Relaxed structures from a DFT study of these cases:
- 3-hexyne adsorbed on Si(100)-(2×1), with one H on each dimer atom
- the reaction Si-H* + hexyne → Si-(hexyne·H)* (hexyne = 3-hexyne) on Si(100)-(2×1), with one H on each dimer atom
- the reaction hexyne → C6H10* (in which the surface's Si-Si bond parts; hexyne = 3-hexyne) on Si(100)-(2×1), with one H on each dimer atom

They can include metastable forms and reference structures, such as a clean host or a free molecule. Learned potentials proposed many of the starting structures, and made any amorphous part.

A slab (C6H34Si56), relaxed in r2SCAN+rVV10 with the first 32 atoms held:
96
Lattice="10.8715 0 0 0 10.8715 0 0 0 32.5" pbc="T T F"
H 0.806 0.806 6.006
H 6.239 0.804 6
H 1.912 1.912 6.006
H 7.35 1.914 6
H 3.524 3.524 6.006
H 8.957 3.522 6
H 4.63 4.63 6.006
H 10.068 4.632 6
H 0.804 6.239 6
H 6.242 6.242 6.006
H 7.348 7.348 6.006
H 1.914 7.35 6
H 3.522 8.957 6
H 8.959 8.959 6.006
H 4.632 10.068 6
H 10.066 10.066 6.006
Si 0 0 6.928
Si 5.436 0 6.928
Si 2.718 2.718 6.928
Si 8.154 2.718 6.928
Si 0 5.436 6.928
Si 5.436 5.436 6.928
Si 2.718 8.154 6.928
Si 8.154 8.154 6.928
Si 4.077 1.359 8.287
Si 9.513 1.359 8.287
Si 1.359 4.077 8.287
Si 6.795 4.077 8.287
Si 4.077 6.795 8.287
Si 9.513 6.795 8.287
Si 1.359 9.513 8.287
Si 6.795 9.513 8.287
Si 8.13 0.024 9.644
Si 5.458 2.696 9.644
Si 10.849 2.741 9.643
Si 8.176 5.414 9.643
Si 2.695 5.46 9.644
Si 0.024 8.131 9.644
Si 5.413 8.177 9.644
Si 2.743 10.846 9.643
Si 1.361 1.357 10.913
Si 4.078 4.08 10.919
Si 6.793 6.795 10.919
Si 9.512 9.513 10.917
Si 6.793 1.359 11.084
Si 9.513 4.078 11.081
Si 1.361 6.797 11.086
Si 4.077 9.51 11.086
Si 2.72 2.715 12.228
Si 5.434 5.44 12.238
Si 8.153 8.155 12.233
Si 0.004 10.87 12.229
Si 8.153 2.721 12.48
Si 0 5.437 12.482
Si 2.72 8.153 12.492
Si 5.434 10.87 12.485
Si 9.592 1.287 13.713
Si 3.998 1.432 13.723
Si 1.436 3.998 13.716
Si 6.72 4.154 13.725
Si 4.155 6.72 13.74
Si 9.435 6.871 13.724
Si 6.868 9.435 13.727
Si 1.285 9.592 13.727
Si 2.207 0.512 14.946
Si 0.505 2.213 14.936
Si 4.931 3.22 14.937
Si 3.226 4.915 14.939
Si 7.647 5.944 14.946
Si 10.361 8.665 14.936
Si 8.666 10.369 14.927
Si 5.946 7.65 14.959
H 2.592 0.151 16.339
H 0.122 2.594 16.329
H 5.305 2.851 16.335
H 2.842 5.255 16.338
H 8.031 5.563 16.338
H 10.716 8.3 16.34
H 8.312 10.752 16.324
H 5.58 8.037 16.354
H 2.697 8.023 16.609
H 6.191 0.439 17.173
H 1.632 7.172 17.738
C 2.546 7.763 17.659
H 3.388 7.145 17.972
C 5.942 0.312 18.233
H 1.606 9.636 18.187
C 4.694 10.449 18.344
C 2.456 9.027 18.517
H 7.278 9.5 18.537
C 3.671 9.819 18.452
H 5.807 1.323 18.632
H 8.019 0.205 18.85
C 7.103 10.493 18.954
H 2.249 8.754 19.557
H 6.882 10.38 20.016

A slab (C6H34Si56), relaxed in r2SCAN+rVV10 with the first 32 atoms held:
96
Lattice="10.8715 0 0 0 10.8715 0 0 0 32.5" pbc="T T F"
H 0.806 0.806 6.006
H 6.239 0.804 6
H 1.912 1.912 6.006
H 7.35 1.914 6
H 3.524 3.524 6.006
H 8.957 3.522 6
H 4.63 4.63 6.006
H 10.068 4.632 6
H 0.804 6.239 6
H 6.242 6.242 6.006
H 7.348 7.348 6.006
H 1.914 7.35 6
H 3.522 8.957 6
H 8.959 8.959 6.006
H 4.632 10.068 6
H 10.066 10.066 6.006
Si 0 0 6.928
Si 5.436 0 6.928
Si 2.718 2.718 6.928
Si 8.154 2.718 6.928
Si 0 5.436 6.928
Si 5.436 5.436 6.928
Si 2.718 8.154 6.928
Si 8.154 8.154 6.928
Si 4.077 1.359 8.287
Si 9.513 1.359 8.287
Si 1.359 4.077 8.287
Si 6.795 4.077 8.287
Si 4.077 6.795 8.287
Si 9.513 6.795 8.287
Si 1.359 9.513 8.287
Si 6.795 9.513 8.287
Si 8.131 0.023 9.644
Si 5.461 2.693 9.644
Si 10.86 2.736 9.643
Si 8.165 5.418 9.643
Si 2.693 5.461 9.644
Si 0.024 8.131 9.644
Si 5.417 8.167 9.644
Si 2.737 10.858 9.645
Si 1.375 1.374 10.944
Si 4.077 4.077 10.913
Si 6.779 6.781 10.944
Si 9.513 9.513 10.918
Si 6.796 1.358 11.085
Si 9.513 4.077 11.056
Si 1.358 6.796 11.085
Si 4.077 9.513 11.062
Si 0.002 0.003 12.235
Si 8.153 8.151 12.235
Si 2.744 2.742 12.268
Si 5.41 5.412 12.267
Si 8.172 2.725 12.463
Si 10.854 5.429 12.464
Si 2.726 8.166 12.47
Si 5.428 10.859 12.469
Si 9.588 1.285 13.725
Si 4.015 1.423 13.731
Si 1.41 4.008 13.719
Si 6.745 4.146 13.717
Si 4.139 6.73 13.732
Si 9.438 6.869 13.725
Si 6.867 9.435 13.721
Si 1.287 9.59 13.721
Si 2.21 0.506 14.946
Si 0.506 2.209 14.947
Si 7.649 5.944 14.947
Si 5.944 7.648 14.946
Si 10.367 8.663 14.938
Si 8.66 10.362 14.937
Si 5.394 2.782 15.072
Si 2.761 5.371 15.075
H 6.363 1.811 15.671
H 1.792 6.342 15.675
H 2.572 0.115 16.341
H 0.133 2.587 16.345
H 8.022 5.566 16.345
H 5.584 8.039 16.341
H 10.739 8.292 16.337
H 8.287 10.733 16.336
C 4.588 3.629 16.558
C 3.57 4.523 16.559
H 4.795 1.01 17.515
H 3.349 7.144 17.52
H 6.277 3.013 17.725
H 1.883 5.133 17.732
C 5.196 3.121 17.857
C 2.965 5.03 17.859
C 4.613 1.771 18.278
C 3.544 6.382 18.279
H 3.533 1.842 18.419
H 4.626 6.318 18.409
H 5.058 3.852 18.656
H 3.108 4.3 18.658
H 5.064 1.425 19.21
H 3.1 6.722 19.216

A slab (C6H34Si56), relaxed in r2SCAN+rVV10 with the first 32 atoms held:
96
Lattice="10.8715 0 0 0 10.8715 0 0 0 32.5" pbc="T T F"
H 0.806 0.806 6.006
H 6.239 0.804 6
H 1.912 1.912 6.006
H 7.35 1.914 6
H 3.524 3.524 6.006
H 8.957 3.522 6
H 4.63 4.63 6.006
H 10.068 4.632 6
H 0.804 6.239 6
H 6.242 6.242 6.006
H 7.348 7.348 6.006
H 1.914 7.35 6
H 3.522 8.957 6
H 8.959 8.959 6.006
H 4.632 10.068 6
H 10.066 10.066 6.006
Si 0 0 6.928
Si 5.436 0 6.928
Si 2.718 2.718 6.928
Si 8.154 2.718 6.928
Si 0 5.436 6.928
Si 5.436 5.436 6.928
Si 2.718 8.154 6.928
Si 8.154 8.154 6.928
Si 4.077 1.359 8.287
Si 9.513 1.359 8.287
Si 1.359 4.077 8.287
Si 6.795 4.077 8.287
Si 4.077 6.795 8.287
Si 9.513 6.795 8.287
Si 1.359 9.513 8.287
Si 6.795 9.513 8.287
Si 8.132 0.023 9.644
Si 5.458 2.695 9.643
Si 10.849 2.741 9.644
Si 8.178 5.413 9.643
Si 2.695 5.46 9.644
Si 0.025 8.129 9.644
Si 5.412 8.177 9.643
Si 2.741 10.848 9.644
Si 1.36 1.359 10.918
Si 4.076 4.077 10.919
Si 6.795 6.795 10.915
Si 9.514 9.511 10.917
Si 6.795 1.359 11.082
Si 9.516 4.08 11.084
Si 1.359 6.795 11.087
Si 4.074 9.51 11.084
Si 2.715 2.72 12.235
Si 5.437 5.436 12.232
Si 8.154 8.152 12.231
Si 0.004 10.868 12.233
Si 8.155 2.721 12.479
Si 0.002 5.437 12.49
Si 2.716 8.152 12.491
Si 5.433 10.87 12.479
Si 9.588 1.283 13.715
Si 4.002 1.435 13.72
Si 1.439 4.004 13.734
Si 6.722 4.153 13.722
Si 4.154 6.714 13.728
Si 9.437 6.875 13.728
Si 6.869 9.437 13.718
Si 1.279 9.586 13.735
Si 2.213 0.51 14.942
Si 0.505 2.207 14.937
Si 4.936 3.219 14.938
Si 7.648 5.944 14.943
Si 5.946 7.647 14.939
Si 10.35 8.67 14.949
Si 8.653 10.373 14.934
Si 3.237 4.921 14.952
H 2.596 0.148 16.341
H 0.115 2.564 16.332
H 5.315 2.837 16.331
H 8.02 5.567 16.341
H 5.573 8.03 16.333
H 10.693 8.297 16.349
H 8.272 10.756 16.327
H 2.873 5.285 16.351
H 2.728 7.997 16.65
H 10.288 4.554 17.505
C 2.393 8.047 17.696
H 1.856 8.997 17.791
C 1.48 6.948 17.957
C 0.74 6.022 18.18
H 1.488 3.393 18.353
C 10.769 4.867 18.439
H 4.258 8.893 18.412
H 4.187 7.127 18.494
C 3.609 8.042 18.625
C 0.687 3.694 19.03
H 9.957 5.147 19.118
H 0.034 2.835 19.193
H 3.294 8.098 19.667
H 1.137 3.976 19.981

A slab (C6H34Si56), relaxed in r2SCAN+rVV10 with the first 32 atoms held:
96
Lattice="10.8715 0 0 0 10.8715 0 0 0 32.5" pbc="T T F"
H 0.806 0.806 6.006
H 6.239 0.804 6
H 1.912 1.912 6.006
H 7.35 1.914 6
H 3.524 3.524 6.006
H 8.957 3.522 6
H 4.63 4.63 6.006
H 10.068 4.632 6
H 0.804 6.239 6
H 6.242 6.242 6.006
H 7.348 7.348 6.006
H 1.914 7.35 6
H 3.522 8.957 6
H 8.959 8.959 6.006
H 4.632 10.068 6
H 10.066 10.066 6.006
Si 0 0 6.928
Si 5.436 0 6.928
Si 2.718 2.718 6.928
Si 8.154 2.718 6.928
Si 0 5.436 6.928
Si 5.436 5.436 6.928
Si 2.718 8.154 6.928
Si 8.154 8.154 6.928
Si 4.077 1.359 8.287
Si 9.513 1.359 8.287
Si 1.359 4.077 8.287
Si 6.795 4.077 8.287
Si 4.077 6.795 8.287
Si 9.513 6.795 8.287
Si 1.359 9.513 8.287
Si 6.795 9.513 8.287
Si 8.132 0.024 9.644
Si 5.462 2.693 9.644
Si 10.859 2.736 9.644
Si 8.166 5.417 9.642
Si 2.693 5.462 9.644
Si 0.024 8.132 9.644
Si 5.417 8.166 9.643
Si 2.737 10.857 9.645
Si 1.374 1.374 10.942
Si 4.079 4.078 10.912
Si 6.782 6.781 10.942
Si 9.515 9.515 10.919
Si 6.796 1.357 11.086
Si 9.509 4.076 11.057
Si 1.359 6.797 11.086
Si 4.076 9.508 11.062
Si 0.005 0.003 12.238
Si 8.152 8.155 12.233
Si 2.741 2.745 12.264
Si 5.416 5.411 12.266
Si 8.168 2.725 12.47
Si 10.852 5.43 12.46
Si 2.727 8.163 12.475
Si 5.428 10.855 12.465
Si 9.59 1.287 13.727
Si 4.012 1.419 13.718
Si 1.409 4.014 13.715
Si 6.739 4.147 13.728
Si 4.149 6.726 13.732
Si 9.438 6.872 13.719
Si 6.868 9.437 13.723
Si 1.29 9.591 13.729
Si 2.214 0.512 14.948
Si 0.508 2.214 14.947
Si 7.655 5.948 14.946
Si 5.948 7.648 14.95
Si 10.366 8.662 14.938
Si 8.661 10.364 14.939
Si 5.381 2.772 15.069
Si 2.772 5.365 15.071
H 6.352 1.793 15.651
H 1.817 6.351 15.669
H 2.591 0.139 16.346
H 0.133 2.592 16.344
H 8.046 5.583 16.341
H 5.581 8.031 16.346
H 10.733 8.287 16.337
H 8.289 10.735 16.338
C 4.491 3.52 16.564
C 3.505 4.45 16.559
H 7.137 3.232 17.407
H 1.755 5.085 17.626
H 3.365 7.015 17.607
H 5.091 1.81 17.715
C 5.025 2.896 17.842
C 2.818 4.921 17.831
C 6.414 3.433 18.2
H 6.384 4.513 18.352
C 3.424 6.224 18.357
H 2.86 4.156 18.607
H 4.477 6.086 18.608
H 4.35 3.069 18.68
H 6.783 2.964 19.114
H 2.897 6.567 19.249

A slab (C6H34Si56), relaxed in r2SCAN+rVV10 with the first 32 atoms held:
96
Lattice="10.8715 0 0 0 10.8715 0 0 0 32.5" pbc="T T F"
H 0.806 0.806 6.006
H 6.239 0.804 6
H 1.912 1.912 6.006
H 7.35 1.914 6
H 3.524 3.524 6.006
H 8.957 3.522 6
H 4.63 4.63 6.006
H 10.068 4.632 6
H 0.804 6.239 6
H 6.242 6.242 6.006
H 7.348 7.348 6.006
H 1.914 7.35 6
H 3.522 8.957 6
H 8.959 8.959 6.006
H 4.632 10.068 6
H 10.066 10.066 6.006
Si 0 0 6.928
Si 5.436 0 6.928
Si 2.718 2.718 6.928
Si 8.154 2.718 6.928
Si 0 5.436 6.928
Si 5.436 5.436 6.928
Si 2.718 8.154 6.928
Si 8.154 8.154 6.928
Si 4.077 1.359 8.287
Si 9.513 1.359 8.287
Si 1.359 4.077 8.287
Si 6.795 4.077 8.287
Si 4.077 6.795 8.287
Si 9.513 6.795 8.287
Si 1.359 9.513 8.287
Si 6.795 9.513 8.287
Si 8.131 0.023 9.644
Si 5.46 2.696 9.643
Si 10.849 2.742 9.643
Si 8.175 5.414 9.644
Si 2.695 5.46 9.645
Si 0.025 8.13 9.644
Si 5.412 8.176 9.644
Si 2.741 10.847 9.642
Si 1.36 1.358 10.915
Si 4.078 4.077 10.917
Si 6.79 6.793 10.92
Si 9.515 9.512 10.917
Si 6.795 1.36 11.083
Si 9.515 4.081 11.082
Si 1.36 6.796 11.087
Si 4.073 9.508 11.084
Si 0.002 0.001 12.233
Si 2.72 2.715 12.229
Si 5.43 5.436 12.241
Si 8.155 8.151 12.23
Si 8.157 2.723 12.479
Si 0.004 5.435 12.488
Si 2.719 8.151 12.495
Si 5.433 10.869 12.476
Si 9.595 1.294 13.719
Si 4.003 1.43 13.719
Si 1.456 4.01 13.722
Si 6.72 4.151 13.724
Si 4.146 6.709 13.744
Si 9.436 6.871 13.728
Si 6.87 9.439 13.714
Si 1.281 9.591 13.732
Si 2.21 0.514 14.944
Si 0.513 2.225 14.939
Si 4.933 3.214 14.935
Si 7.644 5.943 14.944
Si 5.947 7.652 14.937
Si 10.346 8.677 14.939
Si 8.651 10.381 14.93
Si 3.234 4.924 14.993
H 2.557 7.403 16.229
H 2.588 0.141 16.342
H 0.124 2.59 16.335
H 5.319 2.827 16.326
H 8.02 5.569 16.341
H 5.585 8.047 16.331
H 10.691 8.326 16.348
H 8.273 10.753 16.327
C 2.673 5.321 16.742
C 2.364 6.759 17.096
H 2.815 3.292 17.179
H 1.295 6.867 17.3
C 2.512 4.267 17.561
H 4.243 7.163 18.103
C 3.174 7.289 18.279
H 10.759 4.618 18.365
H 2.978 8.353 18.432
C 1.936 4.21 18.953
C 0.591 4.913 19.145
H 0.682 5.999 19.123
H 1.818 3.156 19.215
H 2.925 6.765 19.202
H 2.664 4.606 19.671
H 0.161 4.641 20.11

A slab (C6H34Si56), relaxed in r2SCAN+rVV10 with the first 32 atoms held:
96
Lattice="10.8715 0 0 0 10.8715 0 0 0 32.5" pbc="T T F"
H 0.806 0.806 6.006
H 6.239 0.804 6
H 1.912 1.912 6.006
H 7.35 1.914 6
H 3.524 3.524 6.006
H 8.957 3.522 6
H 4.63 4.63 6.006
H 10.068 4.632 6
H 0.804 6.239 6
H 6.242 6.242 6.006
H 7.348 7.348 6.006
H 1.914 7.35 6
H 3.522 8.957 6
H 8.959 8.959 6.006
H 4.632 10.068 6
H 10.066 10.066 6.006
Si 0 0 6.928
Si 5.436 0 6.928
Si 2.718 2.718 6.928
Si 8.154 2.718 6.928
Si 0 5.436 6.928
Si 5.436 5.436 6.928
Si 2.718 8.154 6.928
Si 8.154 8.154 6.928
Si 4.077 1.359 8.287
Si 9.513 1.359 8.287
Si 1.359 4.077 8.287
Si 6.795 4.077 8.287
Si 4.077 6.795 8.287
Si 9.513 6.795 8.287
Si 1.359 9.513 8.287
Si 6.795 9.513 8.287
Si 8.131 0.024 9.644
Si 5.459 2.698 9.644
Si 10.848 2.741 9.644
Si 8.175 5.413 9.644
Si 2.696 5.46 9.645
Si 0.027 8.13 9.642
Si 5.412 8.177 9.644
Si 2.742 10.846 9.643
Si 1.359 1.356 10.915
Si 4.078 4.08 10.921
Si 6.79 6.792 10.92
Si 9.518 9.513 10.912
Si 6.794 1.362 11.083
Si 9.51 4.077 11.083
Si 1.362 6.796 11.086
Si 4.075 9.511 11.086
Si 0.001 -0.001 12.234
Si 2.718 2.714 12.226
Si 5.429 5.442 12.247
Si 8.16 8.152 12.221
Si 5.436 0.001 12.48
Si 8.151 2.72 12.487
Si 0 5.435 12.48
Si 2.721 8.152 12.495
Si 9.588 1.283 13.725
Si 4 1.435 13.722
Si 1.438 3.998 13.712
Si 6.715 4.155 13.733
Si 9.435 6.869 13.718
Si 6.878 9.435 13.705
Si 1.282 9.589 13.731
Si 4.151 6.723 13.754
Si 2.207 0.513 14.943
Si 0.506 2.217 14.938
Si 4.921 3.224 14.946
Si 7.646 5.949 14.944
Si 5.956 7.664 14.947
Si 10.358 8.659 14.939
Si 8.657 10.363 14.936
Si 3.211 4.922 14.954
H 2.581 0.149 16.342
H 0.131 2.598 16.333
H 5.297 2.83 16.337
H 2.796 5.259 16.344
H 8.038 5.569 16.336
H 5.633 8.09 16.334
H 10.726 8.271 16.334
H 8.273 10.735 16.331
H 2.56 7.765 16.72
H 3.527 8.996 17.501
C 2.988 8.061 17.688
H 5.995 4.613 18.007
C 3.934 7.048 18.12
H 1.195 9.096 18.329
C 4.727 6.208 18.465
H 7.442 6.565 18.666
C 1.859 8.31 18.692
H 1.271 7.404 18.842
C 5.736 5.241 18.867
C 7.002 5.907 19.415
H 5.317 4.564 19.618
H 7.741 5.154 19.691
H 2.265 8.616 19.656
H 6.77 6.507 20.296

A slab (C6H34Si56), relaxed in r2SCAN+rVV10 with the first 32 atoms held:
96
Lattice="10.8715 0 0 0 10.8715 0 0 0 32.5" pbc="T T F"
H 0.806 0.806 6.005
H 6.239 0.804 6
H 1.912 1.912 6.005
H 7.35 1.914 6
H 3.524 3.524 6.005
H 8.957 3.522 6
H 4.63 4.63 6.005
H 10.068 4.632 6
H 0.804 6.239 6
H 6.242 6.242 6.005
H 7.348 7.348 6.005
H 1.914 7.35 6
H 3.522 8.957 6
H 8.959 8.959 6.005
H 4.632 10.068 6
H 10.066 10.066 6.005
Si 0 0 6.928
Si 5.436 0 6.928
Si 2.718 2.718 6.928
Si 8.154 2.718 6.928
Si 0 5.436 6.928
Si 5.436 5.436 6.928
Si 2.718 8.154 6.928
Si 8.154 8.154 6.928
Si 4.077 1.359 8.287
Si 9.513 1.359 8.287
Si 1.359 4.077 8.287
Si 6.795 4.077 8.287
Si 4.077 6.795 8.287
Si 9.513 6.795 8.287
Si 1.359 9.513 8.287
Si 6.795 9.513 8.287
Si 8.131 0.023 9.644
Si 5.459 2.694 9.643
Si 10.848 2.741 9.643
Si 8.178 5.412 9.644
Si 2.694 5.459 9.644
Si 0.024 8.129 9.644
Si 5.412 8.177 9.643
Si 2.74 10.849 9.642
Si 1.359 1.359 10.917
Si 4.076 4.075 10.916
Si 6.794 6.793 10.915
Si 9.513 9.511 10.918
Si 6.795 1.359 11.084
Si 9.516 4.079 11.086
Si 1.358 6.794 11.086
Si 4.076 9.514 11.081
Si 0.001 -0.001 12.233
Si 2.717 2.718 12.232
Si 5.436 5.434 12.23
Si 8.153 8.151 12.232
Si 8.155 2.72 12.484
Si 0.006 5.432 12.493
Si 2.719 8.155 12.482
Si 5.435 10.87 12.482
Si 9.59 1.285 13.722
Si 4 1.434 13.719
Si 1.453 4.004 13.736
Si 6.716 4.152 13.724
Si 4.152 6.716 13.717
Si 9.433 6.867 13.726
Si 6.869 9.434 13.722
Si 1.282 9.587 13.728
Si 2.21 0.51 14.941
Si 0.506 2.214 14.942
Si 4.921 3.226 14.935
Si 7.64 5.943 14.944
Si 5.937 7.647 14.941
Si 10.355 8.663 14.938
Si 8.656 10.368 14.937
Si 3.228 4.955 14.98
H 2.612 7.48 16.19
H 2.589 0.137 16.339
H 0.121 2.58 16.338
H 5.32 2.811 16.314
H 8.018 5.567 16.34
H 5.561 8.03 16.335
H 10.717 8.293 16.338
H 8.281 10.743 16.334
C 2.743 5.452 16.719
C 2.497 6.744 16.99
H 2.595 3.382 17.28
C 2.667 4.361 17.766
H 3.258 9.157 18.033
H 4.811 4.303 18.107
H 1.133 7.831 18.192
C 2.105 7.336 18.305
H 1.753 4.467 18.36
C 3.889 4.37 18.687
C 3.129 8.37 18.779
H 4.104 7.907 18.941
H 1.975 6.559 19.06
H 3.932 5.294 19.266
H 3.863 3.529 19.383
H 2.81 8.838 19.712

A slab (C6H34Si56), relaxed in r2SCAN+rVV10 with the first 32 atoms held:
96
Lattice="10.8715 0 0 0 10.8715 0 0 0 32.5" pbc="T T F"
H 0.806 0.806 6.005
H 6.239 0.804 6
H 1.912 1.912 6.005
H 7.35 1.914 6
H 3.524 3.524 6.005
H 8.957 3.522 6
H 4.63 4.63 6.005
H 10.068 4.632 6
H 0.804 6.239 6
H 6.242 6.242 6.005
H 7.348 7.348 6.005
H 1.914 7.35 6
H 3.522 8.957 6
H 8.959 8.959 6.005
H 4.632 10.068 6
H 10.066 10.066 6.005
Si 0 0 6.928
Si 5.436 0 6.928
Si 2.718 2.718 6.928
Si 8.154 2.718 6.928
Si 0 5.436 6.928
Si 5.436 5.436 6.928
Si 2.718 8.154 6.928
Si 8.154 8.154 6.928
Si 4.077 1.359 8.287
Si 9.513 1.359 8.287
Si 1.359 4.077 8.287
Si 6.795 4.077 8.287
Si 4.077 6.795 8.287
Si 9.513 6.795 8.287
Si 1.359 9.513 8.287
Si 6.795 9.513 8.287
Si 8.131 0.024 9.644
Si 5.459 2.695 9.643
Si 10.848 2.742 9.644
Si 8.179 5.413 9.644
Si 2.694 5.46 9.644
Si 0.024 8.13 9.644
Si 5.412 8.178 9.643
Si 2.74 10.851 9.643
Si 1.359 1.361 10.918
Si 4.076 4.075 10.917
Si 6.794 6.794 10.915
Si 9.513 9.511 10.917
Si 6.795 1.36 11.084
Si 9.515 4.079 11.087
Si 1.358 6.794 11.086
Si 4.075 9.515 11.081
Si 0.001 -0.001 12.233
Si 2.716 2.719 12.236
Si 5.437 5.433 12.229
Si 8.153 8.151 12.231
Si 5.434 0 12.483
Si 8.153 2.721 12.484
Si 0.006 5.432 12.493
Si 2.719 8.156 12.482
Si 9.589 1.285 13.721
Si 4 1.436 13.723
Si 1.452 4.006 13.739
Si 6.714 4.152 13.726
Si 4.153 6.717 13.715
Si 9.433 6.868 13.725
Si 6.87 9.435 13.721
Si 1.282 9.588 13.728
Si 2.208 0.511 14.943
Si 0.504 2.214 14.942
Si 4.919 3.229 14.94
Si 7.641 5.943 14.944
Si 5.939 7.648 14.94
Si 10.355 8.663 14.938
Si 8.657 10.369 14.937
Si 3.226 4.96 14.982
H 2.68 7.507 16.159
H 2.585 0.137 16.341
H 0.114 2.578 16.338
H 5.321 2.816 16.319
H 8.018 5.567 16.34
H 5.565 8.03 16.334
H 10.715 8.291 16.338
H 8.281 10.744 16.333
C 2.743 5.483 16.714
C 2.535 6.786 16.968
H 2.516 3.428 17.302
C 2.619 4.41 17.775
H 3.386 9.176 17.996
H 4.752 4.237 18.148
H 1.209 7.945 18.143
C 2.156 7.408 18.273
H 1.703 4.559 18.355
C 3.829 4.386 18.711
C 3.22 8.401 18.747
H 4.174 7.9 18.92
H 1.984 6.646 19.035
H 3.922 5.33 19.25
H 3.743 3.58 19.442
H 2.913 8.89 19.673
